Relaxed crystal structures

ZnSeO3 (Pnma), relaxed in r2SCAN+D4:
{"group": "Pnma", "cell": {"a": 5.912, "b": 7.618, "c": 5.022}, "sites": [["Zn", "4b", 0, 0, 0.5], ["Se", "4c", 0.0237, 0.25, 0.9834], ["O", "4c", 0.0741, 0.25, 0.3211], ["O", "8d", 0.1856, 0.0772, 0.8658]]}

Hf(SeO3)2 (P-3), relaxed in r2SCAN+D4:
{"group": "P-3", "cell": {"a": 5.251, "c": 5.743}, "sites": [["Hf", "1a", 0, 0, 0], ["Se", "2d", "1/3", "2/3", 0.3362], ["O", "6g", 0.2761, 0.3512, 0.2084]]}

ZnSe2O5 (Pbcn), relaxed in r2SCAN+D4:
{"group": "Pbcn", "cell": {"a": 6.777, "b": 10.417, "c": 6.01}, "sites": [["Zn", "4c", 0, 0.0593, 0.25], ["Se", "8d", 0.1309, 0.3451, 0.0273], ["O", "4c", 0, 0.4305, 0.25], ["O", "8d", 0.1959, 0.2089, 0.1545], ["O", "8d", 0.3416, 0.4333, 0.0444]]}

ZnSe2O5 (C2/c), relaxed in r2SCAN+D4:
{"group": "C2/c", "cell": {"a": 7.923, "b": 10.616, "c": 5.677, "beta": 118.3}, "sites": [["Zn", "4e", 0, 0.0802, 0.25], ["Se", "8f", 0.15, 0.3566, 0.1178], ["O", "4e", 0, 0.4219, 0.25], ["O", "8f", 0.1918, 0.2087, 0.2308], ["O", "8f", 0.3509, 0.434, 0.3332]]}

AlSe2O5F (P2/c), relaxed in r2SCAN+D4:
{"group": "P2/c", "cell": {"a": 7.011, "b": 5.19, "c": 6.849, "beta": 96.82}, "sites": [["Al", "2a", 0, 0, 0], ["F", "2e", 0, 0.8671, 0.25], ["Se", "4g", 0.7131, 0.3665, 0.2005], ["O", "2f", 0.5, 0.1885, 0.25], ["O", "4g", 0.7669, 0.1705, 0.0218], ["O", "4g", 0.862, 0.2906, 0.4007]]}

ZnTeSeO5 (Cc), relaxed in r2SCAN+rVV10:
{"group": "Cc", "cell": {"a": 8.011, "b": 10.885, "c": 5.5, "beta": 115.43}, "sites": [["Zn", "4a", 0, 0.084, 0.25], ["Te", "4a", 0.1497, 0.3573, 0.0881], ["Se", "4a", 0.8406, 0.3697, 0.4013], ["O", "4a", 1.0094, 0.4162, 0.2941], ["O", "4a", 0.1942, 0.2023, 0.2396], ["O", "4a", 0.3544, 0.4411, 0.3395], ["O", "4a", 0.8202, 0.216, 0.3307], ["O", "4a", 0.6495, 0.4345, 0.1618]]}

CdSe2O5 (C2/c), relaxed in r2SCAN+D4:
{"group": "C2/c", "cell": {"a": 8.065, "b": 11.335, "c": 5.97, "beta": 119.79}, "sites": [["Cd", "4e", 0, 0.0887, 0.25], ["Se", "8f", 0.1428, 0.3575, 0.1128], ["O", "4e", 0, 0.4139, 0.25], ["O", "8f", 0.2024, 0.2208, 0.2278], ["O", "8f", 0.3395, 0.435, 0.3121]]}

H2Se4O9 (P1), relaxed in r2SCAN+rVV10:
{"group": "P1", "cell": {"a": 4.4, "b": 9.545, "c": 5.056, "alpha": 91.84, "beta": 90.3, "gamma": 102.96}, "sites": [["Se", "1a", 0.84, 0.0504, 0.006], ["Se", "1a", 0.1433, 0.9347, 0.5], ["Se", "1a", 0.5141, 0.4636, 0.0281], ["Se", "1a", 0.8465, 0.3562, 0.5224], ["O", "1a", 0.1246, 0.0744, 0.2699], ["O", "1a", 0.1402, 0.0701, 0.7626], ["O", "1a", 0.7957, 0.2154, 0.0122], ["O", "1a", 0.5187, 0.9486, 0.4989], ["O", "1a", 0.8156, 0.4866, 0.2796], ["O", "1a", 0.8171, 0.4851, 0.7835], ["O", "1a", 0.4827, 0.6304, 0.0366], ["O", "1a", 0.2255, 0.3857, 0.5256], ["O", "1a", 0.0652, 0.7982, 1.0242], ["H", "1a", 0.2042, 0.7308, 0.0233], ["H", "1a", 0.8542, 0.7356, 0.0262]]}

Se6O11F2 (C2), relaxed in r2SCAN+D4:
{"group": "C2", "cell": {"a": 7.994, "b": 4.206, "c": 16.516, "beta": 97.12}, "sites": [["Se", "4c", 0.1419, 0.0084, 0.0773], ["Se", "4c", 0.9399, 0, 0.2325], ["Se", "4c", 0.234, -0.0061, 0.382], ["O", "2a", 0, 0.2071, 0], ["O", "4c", 0.0409, 0.2043, 0.1552], ["O", "4c", 0.0816, 0.1946, 0.3104], ["O", "4c", 0.2985, 0.2556, 0.0773], ["O", "4c", 0.7833, 0.2477, 0.2335], ["O", "4c", 0.3898, 0.2332, 0.3773], ["F", "4c", 0.1449, 0.1691, 0.4637]]}

H2Se4O9 (P-1), relaxed in r2SCAN+rVV10:
{"group": "P-1", "cell": {"a": 8.436, "b": 9.867, "c": 5.092, "alpha": 103.3, "beta": 91.05, "gamma": 89.98}, "sites": [["Se", "2i", 0.3505, 0.255, 0.1131], ["Se", "2i", 0.1954, 0.1178, 0.549], ["Se", "2i", 0.6884, 0.2971, 0.6354], ["Se", "2i", 0.8548, 0.181, 0.0884], ["O", "2i", 0.3387, 0.1136, 0.8134], ["O", "2i", 0.354, 0.1276, 0.3226], ["O", "2i", 0.5419, 0.2787, 0.1179], ["O", "2i", 0.1621, 0.9499, 0.4614], ["O", "2i", 0.8418, 0.3154, 0.9001], ["O", "2i", 0.8433, 0.3134, 0.3987], ["O", "2i", 0.6208, 0.4543, 0.7015], ["O", "2i", 0.0465, 0.1581, 0.0829], ["O", "2i", 0.2992, 0.3947, 0.7241], ["H", "2i", 0.4022, 0.4403, 0.7214], ["H", "2i", 0.2258, 0.4708, 0.7799]]}

TeSeO4 (P42/m), relaxed in r2SCAN+rVV10:
{"group": "P4_2/m", "cell": {"a": 8.386, "c": 5.151}, "sites": [["Te", "4j", 0.1564, 0.1837, 0], ["Se", "4j", 0.2945, 0.3681, 0.5], ["O", "4j", 0.9374, 0.1639, 0], ["O", "4j", 0.3269, 0.5617, 0.5], ["O", "8k", 0.1467, 0.3587, 0.2532]]}

TeSeO4 (Pbam), relaxed in r2SCAN+rVV10:
{"group": "Pbam", "cell": {"a": 7.881, "b": 8.616, "c": 5.212}, "sites": [["Te", "4g", 0.1596, 0.1879, 0], ["Se", "4h", 0.2878, 0.3713, 0.5], ["O", "4g", 0.9287, 0.1551, 0], ["O", "4h", 0.3112, 0.5624, 0.5], ["O", "8i", 0.1307, 0.3527, 0.2574]]}

TeSeO4 (P42/m), relaxed in r2SCAN+D4:
{"group": "P4_2/m", "cell": {"a": 8.416, "c": 5.153}, "sites": [["Te", "4j", 0.1559, 0.1842, 0], ["Se", "4j", 0.3682, 0.7062, 0], ["O", "4j", 0.0621, 0.8357, 0], ["O", "4j", 0.4391, 0.3256, 0], ["O", "8k", 0.1469, 0.3581, 0.2532]]}

TeSeO4 (P42/n), relaxed in r2SCAN+D4:
{"group": "P4_2/n", "origin": 2, "cell": {"a": 11.844, "c": 5.233}, "sites": [["Te", "8g", 0.0774, 0.2409, 0.0619], ["Se", "8g", 0.0793, 0.7905, 0.4409], ["O", "8g", 0.0038, 0.1411, 0.7871], ["O", "8g", 0.0073, 0.8548, 0.7057], ["O", "8g", 0.1295, 0.6932, 0.9412], ["O", "8g", 0.1365, 0.3027, 0.4357]]}
